Relaxed structures from a DFT study of gaseous Zn(O2CH)2; name: bis(formato)zinc

They can include metastable forms and fragments. An ion may have rearranged or come apart. Learned potentials proposed many of the starting structures.

The neutral form of Zn(O2CH)2 (2 C, 2 H, 4 O and 1 Zn atoms, singlet), relaxed in ωB97X-D3(BJ):
9
pbc="F F F"
Zn -0.001 0.001 0
O 0.589 1.363 -1.396
C 1.772 1.154 -1.008
O 2.008 0.329 -0.082
H 2.602 1.692 -1.479
O -1.194 -1.652 0.003
C -1.772 -1.154 1.008
O -1.404 -0.04 1.474
H -2.6 -1.693 1.481

The cation of Zn(O2CH)2 (2 C, 2 H, 4 O and 1 Zn atoms, charge +1, doublet), relaxed in ωB97X-D3(BJ):
9
pbc="F F F"
Zn -0.4 -0.187 -0.106
O 2.623 1.427 -0.219
C 1.974 1.148 -1.28
O 0.877 0.582 -1.307
H 2.5 1.471 -2.198
O -0.787 -1.665 1.143
C -1.926 -1.13 1.307
O -2.203 -0.064 0.678
H -2.658 -1.581 1.982

The anion of Zn(O2CH)2 (2 C, 2 H, 4 O and 1 Zn atoms, charge -1, doublet), relaxed in ωB97X-D3(BJ):
9
pbc="F F F"
Zn 1.15 -0.477 0.282
O 0.654 0.987 -1.028
C 0.377 0.403 -2.128
O 0.411 -0.81 -2.343
H 0.083 1.09 -2.952
O -0.674 -1.127 1.106
C -0.675 -0.29 2.056
O 0.216 0.552 2.26
H -1.543 -0.328 2.747
